Relaxed structures from a DFT study of the aqueous cleavage of the Si-O bond of Si(CH2NH2)(OH)2-OSiH3 (a cluster model of a low-k film or a silane's monolayer) by water (helped by H3PO4); 3 further explicit waters

They can include metastable forms and fragments. Learned potentials proposed many of the starting structures.

The reactants' complex (1 C, 20 H, 1 N, 11 O, 1 P and 2 Si atoms, singlet), relaxed in B3LYP-D4 in a continuum of water:
36
pbc="F F F"
N 1.263 -1.143 2.415
C 2.069 -1.315 1.17
Si 1.249 -0.784 -0.434
O 0.778 0.779 -0.457
O -0.01 -1.805 -0.679
O 2.38 -0.959 -1.59
Si 3.105 -0.379 -2.952
O -1.085 1.698 -2.291
O -0.977 1.649 1.205
P -2.48 1.604 1.002
O -2.833 2.402 -0.34
O -2.919 0.086 0.699
O -3.334 2.114 2.11
O 0.762 1.49 3.215
O -1.365 -2.103 1.792
O -2.207 -0.718 -1.769
H 0.299 -1.536 2.324
H 1.713 -1.616 3.208
H 3.012 -0.764 1.3
H 2.328 -2.382 1.081
H 0.084 1.104 0.208
H -2.826 -1.154 -2.375
H 2.263 -0.684 -4.134
H 3.291 1.087 -2.843
H 4.419 -1.046 -3.088
H 0.066 1.641 2.523
H -0.255 1.466 -1.814
H -2.691 -0.239 -0.216
H -0.805 -1.477 -1.177
H -1.946 -1.329 1.645
H -1.915 0.118 -2.203
H 1.454 2.142 3.028
H -2.2 2.233 -1.089
H -0.832 2.225 -3.064
H 1.155 -0.134 2.69
H -1.007 -2.271 0.897

The products' complex (1 C, 20 H, 1 N, 11 O, 1 P and 2 Si atoms, singlet), relaxed in B3LYP-D4 in a continuum of water:
36
pbc="F F F"
N 2.029 2.441 -1.211
C 0.851 2.757 -0.348
Si -0.163 1.267 0.175
O -1.205 1.75 1.323
O 0.881 0.103 0.701
O -2.208 -0.399 2.606
Si -3.81 -0.789 2.78
O -1.03 0.663 -1.098
O -2.08 -3.96 0.544
P -1.219 -2.809 0.155
O -0.59 -1.986 1.274
O -2.102 -1.824 -0.753
O -0.058 -3.357 -0.795
O 1.829 -1.552 -1.435
O 3.571 0.841 0.562
O 0.886 0.493 -2.992
H 1.76 1.868 -2.037
H 2.745 1.905 -0.667
H 0.204 3.457 -0.897
H 1.222 3.284 0.543
H -1.653 1.044 1.86
H 0.426 -0.751 0.982
H -4.48 -0.913 1.461
H -3.96 -2.07 3.515
H -4.427 0.314 3.551
H 2.477 3.299 -1.555
H -0.502 0.554 -1.931
H -1.719 -0.919 -0.89
H -1.605 -1.064 2.151
H 1.755 -0.954 -0.663
H 2.74 -1.883 -1.428
H 0.65 -2.697 -1.041
H 1.316 -0.336 -2.679
H 2.72 0.471 0.879
H 0.814 0.428 -3.957
H 3.936 1.326 1.317

An intermediate (1 C, 20 H, 1 N, 11 O, 1 P and 2 Si atoms, singlet), relaxed in B3LYP-D4 in a continuum of water:
36
pbc="F F F"
N 1.129 1.232 -1.289
C 0.868 1.727 0.093
Si -0.503 0.966 1.162
O -0.102 -0.509 1.887
O -2.067 1.519 1.078
O -0.097 1.913 2.514
Si -0.711 3.183 3.339
O -1.064 -0.29 -0.343
O 1.025 -1.584 -1.263
P 1.921 -2.486 -0.424
O 3.218 -2.92 -1.009
O 2.214 -1.713 0.953
O 1.088 -3.784 -0.009
O -0.165 -1.472 -3.698
O -1.079 -3.053 1.342
O -1.369 0.778 -2.77
H 1.948 1.696 -1.698
H 1.3 0.2 -1.311
H 0.678 2.809 0.027
H 1.803 1.607 0.659
H 0.107 -0.408 2.829
H -1.015 -0.005 -3.267
H -1.947 2.814 4.077
H 0.308 3.629 4.322
H -1.026 4.32 2.434
H 1.408 -1.275 1.326
H -2.191 1.041 -3.209
H -0.352 -0.934 -0.629
H -2.668 1.097 0.449
H -1.862 -2.987 0.775
H -0.833 -2.12 1.545
H 0.344 -1.608 -2.861
H 0.23 -3.567 0.47
H -1.375 0.128 -1.192
H 0.33 1.405 -1.922
H 0.506 -1.352 -4.388

An intermediate (1 C, 20 H, 1 N, 11 O, 1 P and 2 Si atoms, singlet), relaxed in B3LYP-D4 in a continuum of water:
36
pbc="F F F"
N 2.115 1.894 -0.73
C 1.007 2.516 0.07
Si -0.193 1.273 0.996
O -1.018 2.538 1.754
O 1.161 0.473 1.668
O -1.257 0.146 1.937
Si -2.668 0.458 2.724
O -0.853 0.598 -0.421
O -1.922 -4.082 -0.02
P -1.199 -2.793 0.037
O -0.835 -2.331 1.495
O -2.034 -1.633 -0.616
O 0.176 -2.889 -0.744
O 2.178 -1.487 0.032
O 0.536 0.738 -2.767
O 0.268 -1.885 -3.384
H 1.732 1.371 -1.545
H 2.668 1.242 -0.163
H 0.455 3.166 -0.626
H 1.491 3.168 0.812
H -0.763 3.437 1.506
H 0.929 -0.129 2.392
H -3.654 1.165 1.87
H -3.244 -0.862 3.093
H -2.465 1.231 3.974
H 2.766 2.596 -1.102
H -0.421 0.788 -1.286
H -1.589 -0.702 -0.548
H -0.989 -1.332 1.699
H 1.865 -0.789 0.659
H 2.81 -2.023 0.535
H 0.957 -2.323 -0.394
H 1.035 -2.285 -3.82
H 0.471 -0.21 -3.058
H 0.22 -2.32 -2.505
H 0.264 1.277 -3.524

An intermediate (1 C, 20 H, 1 N, 11 O, 1 P and 2 Si atoms, singlet), relaxed in B3LYP-D4 in a continuum of water:
36
pbc="F F F"
N 2.141 1.923 -0.788
C 1.074 2.549 0.06
Si -0.103 1.31 0.958
O -0.968 2.445 1.819
O 1.159 0.46 1.673
O -1.301 0.059 2.001
Si -2.763 0.447 2.724
O -0.832 0.611 -0.374
O -1.904 -4.129 -0.075
P -1.178 -2.836 0.069
O -0.849 -2.341 1.467
O -2.024 -1.705 -0.681
O 0.2 -2.937 -0.755
O 2.244 -1.477 0.004
O 0.479 0.731 -2.733
O 0.262 -1.889 -3.345
H 1.721 1.414 -1.596
H 2.709 1.253 -0.255
H 0.511 3.227 -0.599
H 1.588 3.171 0.807
H -0.775 3.376 1.636
H 0.923 -0.136 2.4
H -3.632 1.191 1.788
H -3.395 -0.852 3.057
H -2.54 1.22 3.963
H 2.787 2.623 -1.172
H -0.421 0.771 -1.26
H -1.624 -0.79 -0.564
H -1.125 -0.956 1.795
H 1.932 -0.793 0.64
H 2.899 -2.001 0.49
H 0.962 -2.373 -0.407
H 1.038 -2.272 -3.782
H 0.433 -0.221 -3.021
H 0.218 -2.333 -2.468
H 0.154 1.26 -3.477
